Relaxed structures: F-43m BAs(110) on Fd-3m Ge(110)

4 cells of BAs(110) on 3 of Ge(110), with [1-10] along [1-1-2]; the film is strained by +2.5% and +2.5% in the plane and −0.6% along its normal. The learned potential PET-MAD placed the film on the substrate, for up to three pairs of terminations. DFT then relaxed up to 6 Å on each side of the interface, with the rest of the substrate held and the rest of the film rigid, and the same atoms of each slab alone.

The interface (56 As, 56 B, 66 Ge and 6 H atoms), relaxed in r2SCAN+rVV10:
184
Lattice="4.0008 5.658 0 -8.0016 5.658 0 0 0 60.48" pbc="T T F"
H 0.011 1.942 7.699
H -6 5.136 7.695
H -1.999 5.136 7.695
H 2.002 5.136 7.695
H -3.99 7.6 7.699
H 0.011 7.6 7.699
Ge -3.997 2.852 8.941
Ge 0.004 2.852 8.941
Ge -1.997 4.229 8.94
Ge 2.004 4.229 8.94
Ge -3.997 8.509 8.941
Ge -1.997 9.887 8.94
Ge 0.004 1.418 10.912
Ge -5.998 5.659 10.912
Ge -1.997 5.659 10.912
Ge 2.004 5.659 10.912
Ge -3.997 7.076 10.912
Ge 0.004 7.076 10.912
Ge -3.999 2.829 12.914
Ge 0.002 2.829 12.914
Ge -5.999 4.246 12.914
Ge -1.998 4.246 12.914
Ge 2.003 4.246 12.914
Ge -3.999 8.487 12.914
Ge 0 1.415 14.915
Ge -6.001 5.658 14.915
Ge -2 5.658 14.915
Ge 2 5.658 14.915
Ge -4.001 7.072 14.915
Ge 0 7.072 14.915
Ge -4.001 2.829 16.915
Ge 0 2.829 16.915
Ge -6.001 4.244 16.915
Ge -2 4.244 16.915
Ge 2 4.244 16.915
Ge -4.001 8.487 16.915
Ge 0 1.415 18.916
Ge -6.001 5.658 18.916
Ge -2 5.658 18.916
Ge 2 5.658 18.916
Ge -4.001 7.072 18.916
Ge 0 7.072 18.916
Ge -4.001 2.829 20.916
Ge 0 2.829 20.916
Ge -6.001 4.244 20.916
Ge -2 4.244 20.916
Ge 2 4.244 20.916
Ge -4.001 8.487 20.916
Ge 0 1.415 22.917
Ge -6.001 5.658 22.917
Ge -2 5.658 22.917
Ge 2 5.658 22.917
Ge -4.001 7.072 22.917
Ge 0 7.072 22.917
Ge -2.004 4.169 24.834
Ge -3.947 8.629 24.836
Ge 1.949 4.177 24.927
Ge 0.002 8.443 24.925
Ge -0.049 2.718 24.98
Ge -5.922 4.348 24.959
Ge -2.075 5.719 26.67
Ge 0.092 6.837 26.803
Ge -5.855 5.962 26.866
Ge -3.825 7.371 26.868
Ge -0.119 1.276 27.022
Ge 2.01 5.309 27.097
Ge -2.447 4.288 28.568
Ge -0.327 8.181 28.762
Ge -0.62 2.672 28.948
Ge -5.725 4.805 28.926
Ge -2.838 8.317 28.967
Ge 1.278 4.199 29.309
B 0.413 5.402 30.842
B -5.832 5.641 30.816
As -5.63 7.8 30.797
As -3.842 10.591 30.838
B -1.512 2.628 30.888
As -1.616 4.747 30.885
As 0.544 7.489 30.886
B -3.677 8.489 30.884
As -4.672 4.847 32.412
B -0.624 8.35 32.445
B 1.389 2.72 32.549
B -2.683 5.559 32.472
As -2.625 7.665 32.459
As -0.58 1.973 32.571
As 1.35 4.81 32.59
B 3.322 5.554 32.594
B -1.638 2.725 34.19
As -1.658 4.837 34.177
B -5.634 5.522 34.164
B 0.327 5.553 34.208
As -5.6 7.638 34.19
As 0.365 7.672 34.178
B -3.614 8.363 34.179
As -3.628 10.473 34.198
As -0.629 1.996 35.865
B 1.362 2.709 35.866
As -4.63 4.825 35.865
As 1.371 4.825 35.865
B -2.639 5.538 35.866
B 3.362 5.538 35.866
As -2.63 7.654 35.865
B -0.639 8.367 35.866
B -1.639 2.709 37.547
As -1.63 4.825 37.546
B -5.64 5.538 37.547
B 0.361 5.538 37.547
As -5.63 7.654 37.546
As 0.371 7.654 37.546
B -3.639 8.367 37.547
As -3.63 10.483 37.546
As -0.629 1.996 39.227
B 1.362 2.709 39.227
As -4.63 4.825 39.227
As 1.371 4.825 39.227
B -2.639 5.538 39.227
B 3.362 5.538 39.227
As -2.63 7.654 39.227
B -0.639 8.367 39.227
B -1.639 2.709 40.908
As -1.63 4.825 40.907
B -5.64 5.538 40.908
B 0.361 5.538 40.908
As -5.63 7.654 40.907
As 0.371 7.654 40.907
B -3.639 8.367 40.908
As -3.63 10.483 40.907
As -0.629 1.996 42.588
B 1.362 2.709 42.588
As -4.63 4.825 42.588
As 1.371 4.825 42.588
B -2.639 5.538 42.588
B 3.362 5.538 42.588
As -2.63 7.654 42.588
B -0.639 8.367 42.588
B -1.639 2.709 44.269
As -1.63 4.825 44.268
B -5.64 5.538 44.269
B 0.361 5.538 44.269
As -5.63 7.654 44.268
As 0.371 7.654 44.268
B -3.639 8.367 44.269
As -3.63 10.483 44.268
As -0.629 1.996 45.949
B 1.362 2.709 45.949
As -4.63 4.825 45.949
As 1.371 4.825 45.949
B -2.639 5.538 45.949
B 3.362 5.538 45.949
As -2.63 7.654 45.949
B -0.639 8.367 45.949
B -1.639 2.709 47.63
As -1.63 4.825 47.629
B -5.64 5.538 47.63
B 0.361 5.538 47.63
As -5.63 7.654 47.629
As 0.371 7.654 47.629
B -3.639 8.367 47.63
As -3.63 10.483 47.629
As -0.635 2.006 49.305
B 1.356 2.718 49.299
As -4.636 4.835 49.305
As 1.365 4.835 49.305
B -2.644 5.546 49.299
B 3.357 5.546 49.299
As -2.635 7.664 49.305
B -0.644 8.376 49.299
B -1.637 2.712 50.992
As -1.592 4.805 50.993
B -5.638 5.542 50.992
B 0.364 5.542 50.992
As -5.593 7.634 50.993
As 0.408 7.634 50.993
B -3.637 8.37 50.992
As -3.593 10.463 50.993
B 1.15 2.861 52.261
B -2.851 5.69 52.261
B 3.151 5.69 52.261
B -0.85 8.519 52.261
As -0.658 2.021 52.761
As -4.659 4.85 52.761
As 1.342 4.85 52.761
As -2.659 7.679 52.761

The strained slab of F-43m BAs(110) alone (56 As and 56 B atoms), relaxed in r2SCAN+rVV10:
112
Lattice="4.0008 5.658 0 -8.0016 5.658 0 0 0 35.84" pbc="T T F"
As -1.492 4.619 6.891
As -5.493 7.448 6.891
As 0.508 7.449 6.891
As -3.493 10.277 6.891
B -1.682 2.632 7.41
B -5.684 5.461 7.412
B 0.318 5.462 7.411
B -3.683 8.29 7.411
As -0.418 1.738 8.676
B 1.542 2.474 8.677
As -4.418 4.567 8.676
As 1.583 4.567 8.676
B -2.458 5.303 8.677
B 3.543 5.303 8.676
As -2.418 7.396 8.676
B -0.459 8.132 8.677
B -1.468 2.481 10.366
As -1.454 4.593 10.353
B -5.469 5.31 10.366
B 0.532 5.31 10.366
As -5.455 7.422 10.353
As 0.546 7.422 10.353
B -3.469 8.14 10.366
As -3.455 10.252 10.353
As -0.452 1.761 12.038
B 1.539 2.474 12.038
As -4.453 4.59 12.038
As 1.548 4.59 12.038
B -2.462 5.303 12.038
B 3.539 5.303 12.038
As -2.452 7.419 12.038
B -0.462 8.132 12.038
B -1.462 2.474 13.719
As -1.452 4.59 13.718
B -5.463 5.303 13.719
B 0.539 5.303 13.719
As -5.453 7.419 13.718
As 0.548 7.419 13.718
B -3.462 8.132 13.719
As -3.453 10.248 13.718
As -0.452 1.761 15.399
B 1.539 2.474 15.4
As -4.453 4.59 15.399
As 1.548 4.59 15.399
B -2.462 5.303 15.4
B 3.539 5.303 15.4
As -2.452 7.419 15.399
B -0.462 8.132 15.4
B -1.462 2.474 17.08
As -1.452 4.59 17.079
B -5.463 5.303 17.08
B 0.539 5.303 17.08
As -5.453 7.419 17.079
As 0.548 7.419 17.079
B -3.462 8.132 17.08
As -3.453 10.248 17.079
As -0.452 1.761 18.76
B 1.539 2.474 18.761
As -4.453 4.59 18.76
As 1.548 4.59 18.76
B -2.462 5.303 18.761
B 3.539 5.303 18.761
As -2.452 7.419 18.76
B -0.462 8.132 18.761
B -1.462 2.474 20.441
As -1.452 4.59 20.441
B -5.463 5.303 20.441
B 0.539 5.303 20.441
As -5.453 7.419 20.441
As 0.548 7.419 20.441
B -3.462 8.132 20.441
As -3.453 10.248 20.441
As -0.452 1.761 22.121
B 1.539 2.474 22.122
As -4.453 4.59 22.121
As 1.548 4.59 22.121
B -2.462 5.303 22.122
B 3.539 5.303 22.122
As -2.452 7.419 22.121
B -0.462 8.132 22.122
B -1.462 2.474 23.802
As -1.452 4.59 23.802
B -5.463 5.303 23.802
B 0.539 5.303 23.802
As -5.453 7.419 23.802
As 0.548 7.419 23.802
B -3.462 8.132 23.802
As -3.453 10.248 23.802
As -0.458 1.77 25.477
B 1.534 2.482 25.471
As -4.458 4.599 25.477
As 1.543 4.599 25.477
B -2.467 5.311 25.471
B 3.534 5.311 25.471
As -2.458 7.429 25.477
B -0.467 8.14 25.471
B -1.46 2.477 27.164
As -1.415 4.569 27.165
B -5.46 5.306 27.164
B 0.541 5.306 27.164
As -5.416 7.398 27.165
As 0.586 7.398 27.165
B -3.46 8.135 27.164
As -3.415 10.227 27.165
B 1.327 2.626 28.434
B -2.673 5.455 28.434
B 3.328 5.455 28.434
B -0.673 8.284 28.434
As -0.481 1.785 28.934
As -4.482 4.614 28.934
As 1.519 4.614 28.934
As -2.482 7.443 28.934
